Relaxed point defects in Zr12O23 (P1)

Each is one defect in a periodic cell, named by the atoms that it adds and removes. Nearby atoms may have rearranged, and its site needn't be the most stable one. Unless it was free, the lattice is the bulk crystal's, which may come from another functional.

One Zr vacancy (O69Zr35), relaxed in r2SCAN:
104
Lattice="-2.4183 6.578 -8.4936 -3.5073 -6.9546 -8.5361 -5.637 -6.3607 17.0043" pbc="T T T"
O -5.352 -1.933 -13.531
O -6.83 -1.276 -11.218
O -3.939 -1.925 -10.872
O -5.21 1.438 -10.467
Zr -5.834 -2.749 -9.961
Zr -3.686 0.022 -10.014
O -4.311 -4.132 -9.438
O -3.493 3.566 -9.253
O -7.729 -3.014 -9.215
O -5.579 -0.741 -9.087
O -4.53 -6.423 -8.09
O -3.445 0.886 -8.093
O -5.768 -2.917 -7.571
Zr -7.664 -4.006 -7.306
Zr -3.473 2.807 -7.283
Zr -6.249 -0.841 -7.171
Zr -4.205 -4.406 -7.143
O -6.137 -5.217 -6.187
O -3.259 -5.895 -5.938
O -6.177 0.707 -5.937
O -3.73 -3.383 -5.568
O -8.306 -4.089 -5.24
O -4.064 2.654 -5.239
O -2.099 -0.572 -5.02
Zr -3.78 4.614 -4.383
Zr -2.854 -4.7 -4.265
Zr -8.196 -2.15 -4.256
Zr -6.752 -5.288 -4.167
Zr -2.54 1.363 -4.16
O -8.631 -6.296 -3.81
O -4.417 0.607 -3.681
O -4.757 -5.243 -3.639
O -2.303 -2.932 -3.273
O -6.941 -3.475 -3.194
O -2.787 3.183 -3.087
O -7.449 -1.02 -2.762
O -6.681 -6.144 -2.197
O -4.671 -1.795 -2.233
O -2.406 0.582 -2.167
O -10.082 -5.084 -2.013
O -5.902 1.702 -1.946
Zr -4.683 -6.089 -1.716
Zr -8.585 -6.555 -1.556
Zr -4.332 0.144 -1.604
Zr -3.111 -2.986 -1.362
Zr -6.442 -2.481 -1.416
O -5.028 -4.026 -0.951
O -8.447 -2.832 -0.787
O -6.282 -0.502 -0.527
O -3.25 -1.225 -0.285
O -7.569 -7.99 -0.243
O -8.075 -5.506 0.164
O -3.92 1.265 0.17
O -5.274 -6.268 0.422
O -3.063 -3.822 0.679
O -6.413 -2.791 0.824
Zr -8.352 -3.739 1.199
Zr -4.943 -4.244 1.274
Zr -2.9 -0.203 1.427
Zr -11.074 -7.387 1.5
Zr -7.191 -6.931 1.469
Zr -6.778 -0.661 1.567
O -1.417 -1.628 1.954
O -5.467 -8.339 2.107
O -9.084 -7.28 2.065
O -4.804 -0.589 2.093
O -6.801 -4.988 2.309
O -8.673 -9.893 2.996
O -4.512 -3.263 3.006
O -8.95 -3.874 3.243
O -6.786 -1.503 3.502
O -7.152 -7.214 3.7
Zr -9.071 -8.141 4.054
Zr -8.796 -1.878 4.123
Zr -4.784 -1.485 4.051
Zr -7.773 -11.427 4.256
Zr -3.491 -4.662 4.317
Zr -7.459 -5.066 4.383
O -9.348 -6.03 4.756
O -5.435 -5.067 4.893
O -3.213 -2.643 5.125
O -7.462 -9.404 5.153
O -7.613 -3.327 5.384
O -8.229 -0.845 5.848
O -5.33 -1.569 6.146
O -7.389 -5.948 6.434
Zr -5.349 -5.865 6.869
Zr -7.251 -2.289 7.106
Zr -3.802 -2.781 7.217
Zr -8.023 -9.541 7.262
O -5.709 -3.748 7.593
O -6.934 -0.313 7.98
O -8.422 -7.841 8.384
O -5.978 -5.986 8.957
O -7.908 -10.492 9.127
O -3.723 -3.613 9.207
O -7.19 -2.542 9.355
Zr -5.659 -3.961 9.823
Zr -7.643 -6.695 9.934
O -6.262 -8.241 10.326
O -7.514 -4.685 10.765
O -4.691 -5.468 11.062
O -6.158 -4.797 13.414
Zr -6.084 -5.672 15.401
